Relaxed point defects in BiInCs2S4 (P2/c)

Each is one defect in a periodic cell, named by the atoms that it adds and removes. Nearby atoms may have rearranged, and its site needn't be the most stable one. Unless it was free, the lattice is the bulk crystal's, which may come from another functional.

In in place of one Bi atom (Bi5Cs12In7S24, charge -2), relaxed in r2SCAN+rVV10:
48
Lattice="1.9885 8.142 -6.6944 8.3448 -8.142 0.0091 -6.3563 -8.142 -6.7035" pbc="T T T"
In 3.477 -7.077 -11.715
Cs -0.627 -5.078 -11.721
Cs -0.748 -1.009 -11.738
S -3.863 -5.028 -10.19
S 4.481 -4.843 -10.053
S -3.67 -1.298 -10.145
S 1.409 -3.086 -9.936
S 1.35 1.121 -9.864
S 1.265 -7.007 -9.7
Cs -1.746 1.014 -8.451
Bi 2.519 -9.171 -8.421
Cs -1.692 -7.141 -8.372
In 2.482 -5.069 -8.408
Cs 6.681 -3.086 -8.398
Bi 2.483 -1.067 -8.376
In 2.487 3.085 -8.386
In 2.466 -13.194 -8.336
Cs -1.683 -3.194 -8.32
S -4.663 -7.013 -7.068
S 3.656 -7.021 -6.873
S 3.62 1.144 -6.875
S 3.538 -11.274 -6.775
S 3.502 -3.129 -6.785
S 3.536 4.996 -6.81
S 0.423 -12.985 -6.704
S 0.492 -5.007 -6.569
S 8.699 -1.288 -6.577
S 0.463 3.098 -6.63
S 0.367 -9.244 -6.459
S 0.323 -1.125 -6.544
In 1.481 -11.252 -5.04
Cs 5.662 -9.185 -5.011
Bi 1.511 -7.102 -5.027
Cs -2.779 -5.132 -5.011
Cs 5.672 -5.045 -5.028
In 1.491 -3.082 -5.011
Cs 5.731 -0.994 -5.031
Bi 1.481 1.049 -5.027
In 1.506 5.074 -5.022
S 2.634 -1.121 -3.591
S 2.642 -9.228 -3.52
S 2.552 -5.018 -3.413
S -0.528 -3.177 -3.284
S 7.819 -3.128 -3.259
S 7.665 -7.022 -3.167
Cs 4.658 -2.973 -1.714
Cs 4.724 -7.11 -1.592
Bi 0.474 -1.017 -1.631

In in place of one Bi atom (Bi5Cs12In7S24, charge -1, atomic moments summing to 0.6 μB), relaxed in r2SCAN+rVV10:
48
Lattice="1.9885 8.142 -6.6944 8.3448 -8.142 0.0091 -6.3563 -8.142 -6.7035" pbc="T T T"
In 3.477 -7.07 -11.719
Cs -0.672 -5.075 -11.709
Cs -0.716 -1.011 -11.732
S -3.732 -1.124 -10.251
S -3.858 -5.003 -10.155
S 4.499 -5 -10.146
S 1.45 -3.119 -9.945
S 1.348 1.125 -9.856
S 1.368 -7.018 -9.847
Bi 2.501 -9.17 -8.412
Cs -1.689 -7.135 -8.373
In 2.494 -5.082 -8.414
Cs -1.696 -3.083 -8.377
Cs 6.663 -3.075 -8.373
Bi 2.485 -1.068 -8.377
Cs -1.709 1.026 -8.405
In 2.484 3.092 -8.379
In 2.47 -13.214 -8.332
S -4.755 -7.022 -6.913
S 3.634 -7.014 -6.882
S 3.616 1.141 -6.889
S 3.524 -11.279 -6.799
S 3.507 -3.147 -6.806
S 3.526 5.006 -6.798
S 0.457 -13.144 -6.599
S 0.477 -5.013 -6.612
S 0.466 3.135 -6.606
S 0.361 -9.277 -6.49
S 0.347 -1.121 -6.52
S 8.712 -1.125 -6.495
In 1.495 -11.267 -5.036
Cs 5.665 -9.176 -5.017
Bi 1.492 -7.101 -5.033
Cs -2.71 -5.095 -5.039
Cs 5.664 -5.059 -5.022
In 1.485 -3.085 -5.018
Cs 5.689 -1.009 -5.023
Bi 1.494 1.059 -5.02
In 1.495 5.093 -5.024
S 2.631 -9.27 -3.543
S 2.635 -1.123 -3.55
S 2.524 -5.021 -3.439
S -0.534 -3.154 -3.256
S 7.689 -7.016 -3.156
S 7.82 -3.14 -3.24
Cs 4.679 -3.072 -1.676
Cs 4.687 -7.119 -1.642
Bi 0.483 -1.023 -1.633
